Relaxed structures: Fm-3m LaH2(111) on Fm-3m TiN(100)

9 cells of LaH2(111) on 14 of TiN(100), with [1-21] along [01-3]; the film is strained by +4.7% and −3.7% in the plane and +0.0% along its normal. The learned potential PET-MAD placed the film on the substrate, for up to three pairs of terminations. DFT then relaxed up to 6 Å on each side of the interface, with the rest of the substrate held and the rest of the film rigid, and the same atoms of each slab alone.

The strained slab of Fm-3m LaH2(111) alone (72 H and 36 La atoms), relaxed in r2SCAN+rVV10:
108
Lattice="2.9929 5.9858 0 -17.9574 5.9858 0 0 0 25.6" pbc="T T F"
H -1.678 2.446 7.096
H -12.319 4.442 7.095
H -5.336 4.442 7.095
H 1.648 4.442 7.095
H -15.977 6.437 7.095
H -8.994 6.437 7.096
H -2.01 6.437 7.096
H -12.652 8.432 7.096
H -5.668 8.432 7.095
La -0.343 0.505 8.014
La -4.001 2.5 8.014
La -7.66 4.495 8.014
La -0.676 4.495 8.014
La -11.317 6.49 8.014
La -4.334 6.491 8.014
La -14.975 8.486 8.014
La -7.992 8.486 8.014
La -11.65 10.481 8.014
H -6.327 2.57 8.708
H 0.656 2.57 8.708
H -9.985 4.565 8.708
H -3.002 4.565 8.708
H -13.643 6.56 8.708
H -6.66 6.56 8.708
H 0.324 6.56 8.708
H -10.318 8.556 8.708
H -13.976 10.551 8.708
H -0.343 0.542 10.344
H -4.001 2.538 10.344
H -7.66 4.533 10.344
H -0.676 4.533 10.344
H -11.318 6.528 10.344
H -4.334 6.528 10.344
H -14.975 8.524 10.344
H -7.992 8.524 10.344
H -11.65 10.519 10.344
La -6.325 2.604 11.164
La 0.658 2.604 11.164
La -9.983 4.599 11.164
La -2.999 4.599 11.164
La -13.641 6.594 11.164
La -6.658 6.594 11.164
La 0.326 6.594 11.164
La -10.315 8.59 11.164
La -13.974 10.585 11.164
H -1.671 2.676 11.98
H -12.312 4.672 11.98
H -5.329 4.672 11.98
H 1.655 4.672 11.98
H -15.97 6.667 11.98
H -8.987 6.667 11.98
H -2.003 6.667 11.98
H -12.645 8.662 11.98
H -5.661 8.662 11.98
H -6.323 2.587 13.615
H 0.661 2.587 13.615
H -9.981 4.582 13.615
H -2.997 4.582 13.615
H -13.639 6.578 13.615
H -6.655 6.578 13.615
H 0.328 6.578 13.615
H -10.313 8.573 13.615
H -13.971 10.568 13.615
La -1.668 2.66 14.431
La -12.309 4.655 14.431
La -5.326 4.655 14.431
La 1.657 4.655 14.431
La -15.967 6.65 14.431
La -8.984 6.65 14.431
La -2.001 6.65 14.431
La -12.642 8.646 14.431
La -5.659 8.646 14.431
H -0.339 0.723 15.274
H -3.997 2.718 15.274
H -7.655 4.714 15.274
H -0.672 4.714 15.274
H -11.313 6.709 15.274
H -4.33 6.709 15.274
H -14.971 8.704 15.274
H -7.988 8.704 15.274
H -11.646 10.699 15.274
H -1.676 2.68 16.899
H -12.318 4.675 16.899
H -5.334 4.675 16.899
H 1.649 4.675 16.899
H -15.975 6.67 16.899
H -8.992 6.67 16.899
H -2.009 6.67 16.899
H -12.65 8.665 16.899
H -5.667 8.665 16.899
La -0.339 0.744 17.618
La -3.997 2.74 17.618
La -7.655 4.735 17.618
La -0.672 4.735 17.618
La -11.313 6.73 17.618
La -4.33 6.73 17.618
La -14.971 8.726 17.618
La -7.988 8.725 17.618
La -11.646 10.721 17.618
H -6.324 2.783 18.507
H 0.659 2.783 18.507
H -9.982 4.778 18.507
H -2.999 4.778 18.507
H -13.64 6.773 18.507
H -6.657 6.773 18.507
H 0.327 6.773 18.507
H -10.315 8.768 18.507
H -13.973 10.764 18.507
